Relaxed surfaces of Cd3ZnTl2B2O10 (Pbam)

Miller indices refer to the conventional cell with roughly a = 10.1 Å, b = 13.1 Å, c = 3.4 Å. A slab's termination, or an adsorbate's site, needn't be the most stable one. Unless it was free, the lattice is the bulk crystal's, which may come from another functional.

A (201) slab (16 B, 24 Cd, 80 O, 16 Tl and 8 Zn atoms), relaxed in r2SCAN with the first 70 atoms held:
144
Lattice="12.1405 0 0 0 13.1068 0 0 0 25.5659" pbc="T T F"
O 2.592 1.729 10.738
O 8.662 4.824 10.738
O 11.828 0.972 10.825
O 5.758 5.581 10.825
O 11.731 8.404 10.761
O 5.661 11.256 10.761
O 2.776 7.159 10.86
O 2.803 9.523 10.878
O 8.873 10.138 10.878
O 8.846 12.502 10.86
B 3.403 8.326 11.274
Cd 6.534 9.417 11.337
Cd 0.464 10.244 11.337
B 9.474 11.334 11.274
Cd 6.61 0 11.387
Tl 9.633 1.507 11.379
Cd 0.615 2.863 11.437
Cd 6.685 3.69 11.437
Tl 3.562 5.046 11.379
Cd 0.539 6.553 11.387
Tl 9.657 8.06 11.395
Tl 3.587 11.6 11.395
B 3.746 1.773 11.5
B 9.816 4.781 11.5
O 4.373 0.605 11.915
O 4.346 2.969 11.897
O 10.416 3.584 11.897
O 10.443 5.948 11.915
O 7.461 7.526 11.95
O 1.391 12.135 11.95
O 7.558 1.851 12.014
O 1.488 4.703 12.014
O 4.557 8.283 12.036
O 10.627 11.378 12.036
Zn 11.758 0 12.783
Zn 5.688 6.553 12.783
O 0.748 1.729 13.53
O 6.818 4.824 13.53
O 9.985 0.972 13.616
O 3.914 5.581 13.616
O 9.888 8.404 13.552
O 3.818 11.256 13.552
O 0.932 7.159 13.651
O 0.959 9.523 13.669
O 7.029 10.138 13.669
O 7.003 12.502 13.651
B 1.56 8.326 14.066
Cd 4.69 9.417 14.129
Cd 10.761 10.244 14.129
B 7.63 11.334 14.066
Cd 4.766 0 14.179
Tl 7.789 1.507 14.171
Cd 10.912 2.863 14.229
Cd 4.842 3.69 14.229
Tl 1.719 5.046 14.171
Cd 10.836 6.553 14.179
Tl 7.813 8.06 14.187
Tl 1.743 11.6 14.187
B 1.902 1.773 14.292
B 7.972 4.781 14.292
O 2.529 0.605 14.706
O 2.503 2.969 14.688
O 8.573 3.584 14.688
O 8.6 5.948 14.706
O 5.618 7.526 14.741
O 11.688 12.135 14.741
O 5.714 1.851 14.805
O 11.785 4.703 14.805
O 2.714 8.283 14.828
O 8.784 11.378 14.828
O 1.215 8.314 7.793
O 7.521 11.282 7.756
O 10.719 4.569 7.93
O 4.445 1.808 8.049
Zn 3.27 0.374 8.191
O 7.369 5.547 8.218
O 4.61 7.123 8.183
O 4.559 9.45 8.164
O 10.725 10.177 8.247
O 10.753 12.539 8.176
O 1.441 0.975 8.283
Tl 11.457 1.534 8.526
Tl 5.419 5.011 8.55
Cd 2.439 6.725 8.544
B 5.245 8.286 8.509
B 11.375 11.346 8.532
Cd 8.761 3.97 8.616
Tl 11.421 7.971 8.573
Cd 8.538 9.598 8.572
Cd 2.327 9.955 8.572
Tl 5.587 11.339 8.551
Cd 8.53 12.991 8.57
B 5.665 1.747 8.739
B 11.799 4.671 8.699
Cd 2.436 2.912 8.778
O 6.24 0.516 9.03
O 3.369 4.77 9.042
O 3.406 11.842 9.021
O 9.389 1.869 9.053
O 6.273 2.906 9.137
O 0.271 5.86 9.099
O 0.299 3.48 9.164
O 9.344 7.659 9.189
O 6.465 8.356 9.182
O 0.469 11.352 9.207
Zn 7.487 6.624 9.897
Zn 1.196 13.038 10.09
Zn 4.109 6.485 15.476
Zn 9.959 0.07 15.669
O 8.102 1.106 16.377
O 10.981 1.802 16.383
O 4.836 4.798 16.359
O 11.172 9.46 16.429
O 5.007 10.033 16.402
O 1.899 5.288 16.545
O 11.206 7.07 16.536
O 8.057 8.423 16.513
O 1.937 11.323 16.524
O 5.034 12.414 16.467
B 11.781 8.301 16.827
Cd 2.869 9.466 16.788
Cd 8.685 10.524 16.95
B 5.646 11.224 16.867
Cd 2.866 0.172 17.022
Tl 6.024 1.418 16.993
Cd 8.908 3.044 16.994
Cd 2.978 3.402 16.994
B 6.07 4.792 17.034
Tl 11.858 4.786 17.015
Cd 8.916 6.437 16.996
Tl 5.989 8.087 17.04
Tl 12.027 11.564 17.016
B 0.06 1.733 17.057
O 6.721 3.623 17.319
O 3.864 7.528 17.283
O 10.077 12.101 17.348
O 0.696 0.57 17.383
O 0.747 2.897 17.402
O 6.692 5.985 17.39
Zn 2.035 6.927 17.375
O 0.861 8.362 17.517
O 6.727 11.122 17.636
O 4.09 1.761 17.772
O 9.925 4.728 17.81

A (201) slab (16 B, 24 Cd, 80 O, 16 Tl and 8 Zn atoms), relaxed in r2SCAN with the first 60 atoms held:
144
Lattice="12.1405 0 0 0 13.1068 0 0 0 24.8191" pbc="T T F"
O 4.435 1.729 10.738
O 10.506 4.824 10.738
O 1.531 0.972 10.825
O 7.602 5.581 10.825
O 1.435 8.404 10.761
O 7.505 11.256 10.761
O 4.62 7.159 10.86
O 4.646 9.523 10.878
O 10.717 10.138 10.878
O 10.69 12.502 10.86
B 5.247 8.326 11.274
Cd 8.378 9.417 11.337
Cd 2.307 10.244 11.337
B 11.317 11.334 11.274
Cd 8.453 0 11.387
Tl 11.476 1.507 11.379
Cd 2.459 2.863 11.437
Cd 8.529 3.69 11.437
Tl 5.406 5.046 11.379
Cd 2.383 6.553 11.387
Tl 11.5 8.06 11.395
Tl 5.43 11.6 11.395
B 5.589 1.773 11.5
B 11.66 4.781 11.5
O 6.217 0.605 11.915
O 6.19 2.969 11.897
O 0.12 3.584 11.897
O 0.146 5.948 11.915
O 9.305 7.526 11.95
O 3.235 12.135 11.95
O 9.402 1.851 12.014
O 3.331 4.703 12.014
O 6.401 8.283 12.036
O 0.331 11.378 12.036
Zn 1.461 0 12.783
Zn 7.531 6.553 12.783
O 2.592 1.729 13.53
O 8.662 4.824 13.53
O 11.828 0.972 13.616
O 5.758 5.581 13.616
O 11.731 8.404 13.552
O 5.661 11.256 13.552
O 2.776 7.159 13.651
O 2.803 9.523 13.669
O 8.873 10.138 13.669
O 8.846 12.502 13.651
B 3.403 8.326 14.066
Cd 6.534 9.417 14.129
Cd 0.464 10.244 14.129
B 9.474 11.334 14.066
Cd 6.61 0 14.179
Tl 9.633 1.507 14.171
Cd 0.615 2.863 14.229
Cd 6.685 3.69 14.229
Tl 3.562 5.046 14.171
Cd 0.539 6.553 14.179
Tl 9.657 8.06 14.187
Tl 3.587 11.6 14.187
B 3.746 1.773 14.292
B 9.816 4.781 14.292
O 3.311 8.369 7.689
O 9.381 11.291 7.689
O 6.279 1.852 7.975
O 0.209 4.701 7.975
Zn 5.118 0.398 8.121
Zn 11.189 6.155 8.121
O 6.588 7.085 8.079
O 0.518 12.576 8.079
O 6.552 9.401 8.181
O 0.482 10.259 8.181
O 3.333 1.014 8.297
O 9.403 5.539 8.297
Tl 1.218 1.491 8.538
Tl 7.289 5.062 8.538
B 7.236 8.244 8.478
B 1.166 11.416 8.478
B 7.504 1.787 8.613
B 1.434 4.767 8.613
Cd 4.351 6.732 8.576
Tl 1.414 8.277 8.556
Cd 10.415 9.67 8.581
Cd 4.345 9.99 8.581
Tl 7.485 11.383 8.556
Cd 10.422 12.928 8.576
Cd 4.252 2.951 8.813
Cd 10.322 3.603 8.813
O 8.129 0.612 8.95
O 8.122 2.999 8.939
O 2.051 3.554 8.939
O 2.059 5.941 8.95
O 11.44 7.795 8.904
O 5.369 11.865 8.904
O 11.271 1.762 9.054
O 5.201 4.791 9.054
O 8.448 8.264 9.158
O 2.378 11.396 9.158
Zn 9.178 6.581 10.18
Zn 3.108 13.079 10.18
O 7.641 7.565 14.543
O 1.571 12.095 14.543
O 4.389 0.616 14.701
O 4.356 2.964 14.657
O 10.426 3.589 14.657
O 10.459 5.938 14.701
O 7.555 1.854 14.778
O 1.484 4.699 14.778
O 4.541 8.316 14.805
O 10.612 11.345 14.805
O 0.633 9.554 16.316
O 6.704 10.106 16.316
O 9.864 1.247 16.447
O 3.793 5.307 16.447
O 0.786 7.181 16.425
O 6.856 12.479 16.425
O 0.538 1.891 16.546
O 6.609 4.662 16.546
O 9.826 8.403 16.546
O 3.756 11.257 16.546
Zn 11.51 0.332 16.617
Zn 5.44 6.222 16.617
B 1.344 8.429 16.753
B 7.414 11.231 16.753
Tl 7.788 8.113 16.938
Cd 4.472 9.202 16.886
Cd 10.542 10.459 16.886
Tl 1.718 11.547 16.938
Cd 4.66 0.084 17.03
Tl 7.758 1.467 17.022
Cd 4.657 3.281 16.996
Cd 10.727 3.272 16.996
Tl 1.688 5.086 17.022
Cd 10.73 6.469 17.03
B 1.829 1.822 17.104
B 7.899 4.731 17.104
O 2.466 0.632 17.306
O 8.536 5.922 17.306
O 2.491 2.993 17.401
O 8.562 3.56 17.401
O 2.478 8.545 17.454
O 8.548 11.115 17.454
O 5.881 7.703 17.633
O 11.951 11.958 17.633
O 5.822 1.702 17.815
O 11.893 4.852 17.815

A (001) slab (16 B, 24 Cd, 80 O, 16 Tl and 8 Zn atoms), relaxed in r2SCAN with the first 58 atoms held:
144
Lattice="10.1305 0 0 0 13.1068 0 0 0 27.7814" pbc="T T F"
Zn 5.065 0 12.218
O 8.555 0.605 12.218
Tl 2.518 1.507 12.218
O 6.42 1.729 12.218
B 7.803 1.773 12.218
O 8.523 2.969 12.218
O 3.457 3.584 12.218
O 1.355 4.824 12.218
B 2.738 4.781 12.218
Tl 7.583 5.046 12.218
O 3.489 5.948 12.218
Zn 0 6.553 12.218
O 6.641 7.159 12.218
Tl 2.547 8.06 12.218
B 7.393 8.326 12.218
O 8.775 8.283 12.218
O 6.673 9.523 12.218
O 1.608 10.138 12.218
B 2.328 11.334 12.218
O 3.71 11.378 12.218
Tl 7.612 11.6 12.218
O 1.576 12.502 12.218
Cd 0 0 13.891
O 4.045 0.972 13.891
O 1.137 1.851 13.891
Cd 5.156 2.863 13.891
Cd 0.091 3.69 13.891
O 6.202 4.703 13.891
O 9.11 5.581 13.891
Cd 5.065 6.553 13.891
O 1.021 7.526 13.891
O 3.929 8.404 13.891
Cd 10.04 9.417 13.891
Cd 4.975 10.244 13.891
O 8.994 11.256 13.891
O 6.086 12.135 13.891
Zn 5.065 0 15.563
O 8.555 0.605 15.563
Tl 2.518 1.507 15.563
O 6.42 1.729 15.563
B 7.803 1.773 15.563
O 8.523 2.969 15.563
O 3.457 3.584 15.563
O 1.355 4.824 15.563
B 2.738 4.781 15.563
Tl 7.583 5.046 15.563
O 3.489 5.948 15.563
Zn 0 6.553 15.563
O 6.641 7.159 15.563
Tl 2.547 8.06 15.563
B 7.393 8.326 15.563
O 8.775 8.283 15.563
O 6.673 9.523 15.563
O 1.608 10.138 15.563
B 2.328 11.334 15.563
O 3.71 11.378 15.563
Tl 7.612 11.6 15.563
O 1.576 12.502 15.563
O 0.976 1.842 7.026
O 9.154 11.265 7.026
Cd 0 0 7.178
Cd 10.017 3.577 7.427
Cd 0.114 9.53 7.427
O 9.041 5.448 7.535
O 1.089 7.659 7.535
O 8.369 0.433 8.671
B 7.557 1.588 8.736
Tl 2.383 1.693 8.734
O 8.216 2.793 8.716
O 1.914 10.313 8.716
Tl 7.747 11.414 8.734
B 2.573 11.519 8.736
O 1.761 12.674 8.671
O 6.192 1.479 8.82
O 3.938 11.627 8.82
O 3.452 3.529 8.891
O 1.342 4.742 8.858
B 2.722 4.741 8.9
Tl 7.523 5.117 8.866
Zn 0 6.553 8.852
Tl 2.608 7.99 8.866
B 7.408 8.365 8.9
O 8.788 8.365 8.858
O 6.679 9.577 8.891
O 3.482 5.869 8.974
O 6.649 7.237 8.974
Zn 5.065 0 9.315
Cd 5.128 2.875 10.434
O 6.218 4.687 10.441
O 3.913 8.42 10.441
Cd 5.003 10.232 10.434
Cd 0 0 10.544
O 1.063 1.846 10.504
Cd 5.065 6.553 10.475
O 9.067 11.26 10.504
O 3.987 1.019 10.64
Cd 0.094 3.722 10.628
O 9.099 5.568 10.636
O 1.031 7.539 10.636
Cd 10.036 9.385 10.628
O 6.143 12.088 10.64
O 4.034 0.985 17.146
O 9.052 5.535 17.141
O 1.078 7.572 17.141
O 6.096 12.122 17.146
Cd 5.16 2.832 17.153
Cd 5.065 6.553 17.237
Cd 4.971 10.275 17.153
Cd 0 0 17.306
O 1.153 1.867 17.34
Cd 0.063 3.679 17.348
O 6.129 4.707 17.278
O 4.002 8.4 17.278
Cd 10.068 9.428 17.348
O 8.978 11.24 17.34
Zn 0 6.553 18.466
O 8.547 0.684 18.807
O 1.583 12.423 18.807
Zn 5.065 0 18.93
Tl 2.458 1.436 18.915
O 6.408 1.811 18.924
B 7.787 1.812 18.882
O 8.517 3.024 18.89
O 1.614 10.083 18.89
B 2.343 11.295 18.882
O 3.723 11.295 18.924
Tl 7.673 11.671 18.915
Tl 7.449 4.861 19.047
B 2.492 4.966 19.045
O 1.127 5.074 18.961
O 9.004 8.033 18.961
B 7.639 8.141 19.045
Tl 2.682 8.246 19.047
O 3.151 3.76 19.065
O 3.304 6.12 19.11
O 6.827 6.986 19.11
O 6.979 9.347 19.065
O 3.976 1.105 20.246
O 6.155 12.001 20.246
Cd 4.952 2.976 20.355
Cd 5.179 10.13 20.355
Cd 5.065 6.553 20.603
O 6.041 4.712 20.755
O 4.089 8.395 20.755

A (101) slab (16 B, 24 Cd, 80 O, 16 Tl and 8 Zn atoms), relaxed in r2SCAN with the first 54 atoms held:
144
Lattice="10.6686 0 0 0 13.1068 0 0 0 27.4629" pbc="T T F"
Tl 5.627 5.046 11.523
B 5.446 8.326 11.463
Tl 5.655 11.6 11.532
B 5.836 1.773 11.591
O 6.55 0.605 11.827
O 6.519 2.969 11.817
O 6.759 8.283 11.896
O 1.743 0.972 12.001
O 1.633 8.404 11.965
Cd 2.798 2.863 12.35
Cd 2.712 6.553 12.321
Zn 8.046 6.553 12.321
Cd 2.626 10.244 12.293
O 3.681 12.135 12.641
O 3.791 4.703 12.678
O 9.333 4.824 12.746
O 9.573 10.138 12.826
O 9.542 12.502 12.815
Tl 10.437 1.507 13.111
Tl 10.465 8.06 13.12
B 10.256 11.334 13.051
B 10.646 4.781 13.18
O 0.661 3.584 13.405
O 0.691 5.948 13.416
O 0.901 11.378 13.485
O 6.552 5.581 13.59
O 6.442 11.256 13.553
Zn 2.187 0 13.91
Cd 7.522 0 13.91
Cd 7.608 3.69 13.938
Cd 7.435 9.417 13.881
O 8.491 7.526 14.23
O 3.474 1.729 14.335
O 8.601 1.851 14.266
O 3.684 7.159 14.404
O 3.714 9.523 14.414
B 4.397 8.326 14.639
Tl 4.578 5.046 14.699
Tl 4.606 11.6 14.708
B 4.787 1.773 14.768
O 5.501 0.605 15.004
O 5.47 2.969 14.994
O 5.71 8.283 15.073
O 0.584 8.404 15.142
O 0.694 0.972 15.178
Cd 1.749 2.863 15.526
Cd 1.663 6.553 15.498
Zn 6.997 6.553 15.498
Cd 1.577 10.244 15.47
O 2.632 12.135 15.818
O 2.742 4.703 15.854
O 8.284 4.824 15.923
O 8.524 10.138 16.002
O 8.493 12.502 15.992
O 8.414 11.361 7.175
Cd 9.439 0.068 7.577
O 8.345 5.465 7.582
O 10.517 1.862 7.656
Cd 9.615 3.751 7.731
Cd 9.328 9.556 7.777
O 5.791 2.323 7.869
O 5.679 7.182 8.096
O 5.636 9.57 8.064
O 10.17 7.664 8.237
Tl 6.513 4.888 8.3
B 6.306 8.378 8.313
B 6.954 1.94 8.45
Tl 6.582 11.592 8.352
O 7.415 0.633 8.591
O 2.61 8.42 8.723
O 7.6 8.408 8.803
O 7.792 2.947 8.908
Cd 4.015 2.576 9.116
Cd 3.785 6.699 9.102
O 2.69 0.911 9.153
Zn 8.749 6.702 9.167
Cd 3.681 10.141 9.168
O 4.718 4.686 9.338
O 4.731 11.997 9.55
O 10.584 12.537 9.546
O 10.532 4.712 9.589
Tl 0.782 1.615 9.685
O 10.572 10.189 9.69
Tl 0.831 8.04 9.871
B 0.603 11.372 9.857
B 1.178 4.737 9.969
O 1.901 3.569 10.161
O 1.847 5.937 10.194
O 1.909 11.37 10.31
O 7.518 11.3 10.367
O 7.55 5.611 10.503
Cd 8.566 0.051 10.706
Cd 8.74 3.757 10.82
Cd 8.478 9.465 10.796
Zn 3.102 13.076 10.807
O 9.736 1.857 11.025
O 9.489 7.546 11.145
O 4.533 1.736 11.188
O 4.739 7.148 11.218
O 4.745 9.507 11.283
Tl 9.342 1.531 16.307
B 9.591 4.795 16.343
Tl 9.448 8.087 16.312
B 9.165 11.33 16.279
O 10.291 3.611 16.556
O 5.553 5.515 16.624
O 10.303 5.964 16.612
O 5.375 11.268 16.857
O 10.41 11.361 16.872
Zn 1.45 0.23 17.048
Cd 6.564 3.639 17.126
Cd 6.302 9.392 17.119
Cd 6.55 0.007 17.272
O 7.521 7.591 17.336
O 2.593 1.854 17.505
O 7.609 1.867 17.593
O 2.83 9.322 17.746
O 2.69 6.936 17.797
B 3.879 1.797 17.979
Tl 3.308 4.717 17.975
B 3.451 8.097 17.955
Tl 3.638 11.648 17.96
O 10.57 1.038 18.124
O 4.572 0.641 18.223
O 4.58 2.998 18.244
Zn 5.985 6.545 18.225
O 4.785 8.037 18.294
O 10.35 8.273 18.417
Cd 0.806 10.074 18.576
Cd 0.547 6.341 18.746
O 1.769 12.022 18.703
Zn 9.921 12.524 18.749
Cd 0.174 3.079 18.79
O 7.872 12.194 18.929
O 6.964 5.199 19.162
O 1.593 4.592 19.252
O 7.409 9.881 19.37
B 8.284 10.979 19.383
B 8.277 5.06 19.531
Tl 8.415 8.081 19.481
O 8.91 3.862 19.561
O 9.607 10.863 19.76
O 9.075 6.172 19.923
Tl 7.228 2.034 19.986

A (111) slab (16 B, 24 Cd, 80 O, 16 Tl and 8 Zn atoms), relaxed in r2SCAN with the first 56 atoms held:
144
Lattice="10.6686 0 0 1.049 13.4862 0 0 0 27.5739" pbc="T T F"
Cd 2.798 0.905 11.402
O 1.95 9.661 11.423
O 7.491 9.527 11.461
B 5.446 6.424 11.827
Tl 11.486 12.894 11.822
O 4.763 7.64 11.889
O 3.791 2.616 12.154
O 9.333 2.718 12.249
Cd 2.712 4.498 12.243
Zn 8.046 4.498 12.243
O 6.759 6.279 12.238
Zn 3.236 11.242 12.243
Cd 8.571 11.242 12.243
O 1.633 6.381 12.333
O 0.661 1.357 12.598
B 10.646 2.573 12.66
Tl 5.655 9.589 12.665
O 9.65 12.956 13.026
Cd 7.608 1.335 13.14
Cd 2.626 8.091 13.085
O 4.523 12.822 13.064
O 6.552 3.255 13.247
O 0.691 3.653 13.164
Tl 10.465 5.775 13.374
O 6.55 11.572 13.449
B 5.836 12.762 13.495
O 9.573 7.863 13.578
O 1.743 11.888 13.705
O 3.681 9.847 13.869
O 5.47 0.386 13.996
B 10.256 8.973 14.079
O 9.542 10.163 14.125
Tl 4.578 2.474 14.199
O 8.491 4.994 14.327
O 3.684 4.596 14.41
Cd 7.435 6.914 14.434
Cd 1.749 0.157 14.489
O 6.442 8.779 14.548
O 0.901 8.913 14.51
B 4.397 5.675 14.914
Tl 10.437 12.146 14.909
O 3.714 6.891 14.976
O 2.742 1.868 15.241
O 8.284 1.97 15.336
Cd 1.663 3.75 15.331
Zn 6.997 3.75 15.331
O 5.71 5.531 15.325
Zn 2.187 10.493 15.331
Cd 7.522 10.493 15.331
O 0.584 5.633 15.42
O 10.28 0.609 15.685
B 9.597 1.825 15.747
Tl 4.606 8.841 15.752
O 8.601 12.208 16.113
Cd 1.577 7.343 16.172
O 3.474 12.074 16.151
Tl 1.602 7.15 6.931
O 0.901 9.296 7.742
O 11.543 11.652 7.929
B 1.588 10.459 8.028
O 3.718 13.3 7.988
O 5.869 6.077 8.327
O 8.393 10.245 8.275
Cd 9.584 8.486 8.449
O 2.898 10.435 8.431
Cd 3.669 1.577 8.549
O 10.329 6.423 8.482
Tl 0.702 0.108 8.65
B 6.488 7.164 8.805
O 5.79 8.353 8.898
O 4.712 3.272 8.968
O 2.713 6.986 9.028
Cd 3.975 5.27 9.075
Cd 9.63 11.81 9.066
O 10.277 3.585 9.243
O 7.819 7.064 9.2
Zn 3.985 11.875 9.328
O 1.505 2.109 9.45
Zn 8.969 5.249 9.416
Tl 6.715 10.289 9.527
B 0.926 3.383 9.567
O 9.554 0.212 9.743
Cd 3.67 8.756 9.762
O 1.759 4.381 10.04
O 4.599 0.076 10.069
Cd 8.739 2.16 10.105
O 7.637 4.022 10.317
Tl 0.93 6.519 10.26
O 7.685 12.32 10.273
B 5.93 0.033 10.391
O 10.602 8.601 10.617
O 4.795 10.571 10.593
O 6.638 1.147 10.847
O 2.732 12.613 10.784
Tl 5.629 3.232 10.947
B 11.303 9.724 11.029
O 10.595 10.929 11.022
O 4.726 5.348 11.321
O 9.526 5.752 11.367
Cd 8.504 7.675 11.431
Cd 6.539 0.573 16.143
O 5.517 2.497 16.207
O 10.317 2.901 16.253
B 4.789 12.011 16.545
Tl 9.414 5.017 16.627
O 5.497 10.805 16.551
O 8.405 7.102 16.727
O 2.692 9.122 16.79
O 11.298 11.164 16.981
O 5.49 13.133 16.957
B 9.113 8.216 17.182
Tl 3.445 1.729 17.314
O 7.406 4.227 17.257
O 8.407 9.415 17.301
O 2.616 3.868 17.534
Cd 6.304 6.088 17.469
O 10.444 8.173 17.505
O 5.489 8.036 17.831
Cd 1.753 12.979 17.812
B 3.448 4.866 18.007
Tl 9.377 11.446 18.047
O 2.869 6.14 18.124
Zn 6.074 2.999 18.158
Zn 1.439 9.86 18.246
O 4.767 4.664 18.331
O 7.225 1.185 18.374
O 1.662 1.262 18.546
Cd 0.4 2.979 18.499
Cd 6.462 9.925 18.508
O 10.331 4.976 18.606
O 10.302 13.382 18.676
B 8.555 1.084 18.769
Tl 3.673 8.14 18.924
Cd 0.705 6.671 19.025
O 4.714 1.825 19.092
O 2.526 11.3 19.143
Cd 6.508 13.249 19.125
O 9.174 2.172 19.247
O 7.699 11.49 19.299
B 3.836 11.276 19.546
O 1.706 8.435 19.586
O 4.549 10.083 19.645
O 4.522 12.439 19.832
Tl 2.772 1.098 20.643
